Relaxed structures: I4/mmm Ba2HfS4(001) on Pn-3m SiC2N4(100)

2 cells of Ba2HfS4(001) on 1 of SiC2N4(100), with [110] along [010]; the film is strained by −4.6% and −4.6% in the plane and +2.7% along its normal. The learned potential PET-MAD placed the film on the substrate, for up to three pairs of terminations. DFT then relaxed up to 6 Å on each side of the interface, with the rest of the substrate held and the rest of the film rigid, and the same atoms of each slab alone.

The interface (12 Ba, 12 C, 6 Hf, 24 N, 24 S and 6 Si atoms), relaxed in r2SCAN+rVV10:
84
Lattice="6.6394 0 0 0 6.6394 0 0 0 56" pbc="T T F"
N 6.245 0.364 6.627
C 5.954 1.145 7.448
N 5.714 2.079 8.328
Si 4.479 2.368 9.293
N 3.153 1.408 9.533
C 2.099 1.256 10.12
N 4.383 3.797 10.159
C 5.116 4.765 10.304
N 5.746 5.757 10.485
N 1.054 1.085 10.671
Si 0.052 0.044 11.556
N 5.674 0.966 12.486
N 0.966 5.674 12.486
C 4.98 1.66 13.18
C 1.66 4.98 13.18
N 4.286 2.354 13.874
N 2.354 4.286 13.874
Si 3.32 3.32 14.84
N 2.354 2.354 15.806
N 4.286 4.286 15.806
C 1.66 1.66 16.5
C 4.98 4.98 16.5
N 0.966 0.966 17.194
N 5.674 5.674 17.194
Si 0 0 18.159
N 5.674 0.966 19.125
N 0.966 5.674 19.125
C 4.98 1.66 19.819
C 1.66 4.98 19.819
N 4.286 2.354 20.513
N 2.354 4.286 20.513
Si 3.25 3.25 21.477
N 2.188 2.213 22.271
N 4.122 4.209 22.558
C 1.982 1.212 22.905
C 5.068 4.826 22.954
N 5.979 5.54 23.337
N 1.744 0.202 23.524
Si 0.901 5.478 23.906
N 1.356 4.299 24.882
C 2.32 3.474 25.092
N 3.149 2.658 25.231
S 0.368 1.697 27.799
S 3.717 5.115 27.827
Ba 3.713 1.758 27.866
Ba 0.398 5.019 27.966
S 4.927 0.512 30.427
Hf 0.369 1.737 30.403
S 2.443 2.991 30.376
S 5.76 3.813 30.42
Hf 3.692 5.075 30.4
S 1.608 6.303 30.431
Ba 3.681 1.753 32.868
Ba 0.361 5.073 32.868
S 0.359 1.752 33.141
S 3.678 5.072 33.141
S 3.678 1.751 35.992
S 0.359 5.071 35.992
Ba 0.361 1.753 36.265
Ba 3.68 5.073 36.265
S 2.022 0.092 38.607
S 5.337 0.092 38.605
Hf 3.68 1.754 38.61
S 2.017 3.411 38.605
S 5.341 3.412 38.607
Hf 0.36 5.074 38.61
Ba 0.361 1.753 40.95
Ba 3.681 5.073 40.95
S 3.678 1.752 41.223
S 0.359 5.072 41.223
S 0.359 1.751 44.074
S 3.678 5.071 44.074
Ba 3.68 1.753 44.347
Ba 0.361 5.073 44.347
S 2.015 0.089 46.671
S 5.34 0.088 46.675
Hf 0.358 1.752 46.728
S 2.021 3.408 46.675
S 5.335 3.408 46.671
Hf 3.678 5.071 46.728
Ba 3.68 1.749 48.93
Ba 0.36 5.069 48.93
S 0.362 1.75 49.305
S 3.682 5.07 49.305

The strained slab of I4/mmm Ba2HfS4(001) alone (12 Ba, 6 Hf and 24 S atoms), relaxed in r2SCAN+rVV10:
42
Lattice="6.6394 0 0 0 6.6394 0 0 0 34.56" pbc="T T F"
S 0.332 1.793 6.536
S 3.651 5.114 6.536
Ba 3.651 1.793 6.666
Ba 0.33 5.113 6.666
S 2.409 0.552 9.132
S 4.894 3.036 9.13
S 1.573 3.871 9.131
S 5.729 6.355 9.132
Hf 0.332 1.793 9.153
Hf 3.651 5.113 9.153
Ba 3.653 1.795 11.587
Ba 0.334 5.114 11.587
S 0.331 1.793 11.86
S 3.651 5.113 11.86
S 3.65 1.793 14.711
S 0.331 5.112 14.711
Ba 0.333 1.795 14.984
Ba 3.652 5.115 14.984
S 1.994 0.134 17.326
S 5.309 0.133 17.325
Hf 3.652 1.796 17.329
S 1.989 3.453 17.325
S 5.314 3.454 17.326
Hf 0.332 5.116 17.329
Ba 0.334 1.795 19.669
Ba 3.653 5.114 19.669
S 3.651 1.793 19.942
S 0.331 5.113 19.942
S 0.331 1.793 22.793
S 3.65 5.112 22.793
Ba 3.652 1.795 23.067
Ba 0.333 5.115 23.067
S 1.987 0.13 25.39
S 5.313 0.129 25.394
Hf 0.33 1.793 25.447
S 1.993 3.449 25.394
S 5.307 3.45 25.39
Hf 3.65 5.113 25.447
Ba 3.652 1.791 27.649
Ba 0.333 5.11 27.649
S 0.334 1.792 28.024
S 3.654 5.111 28.024
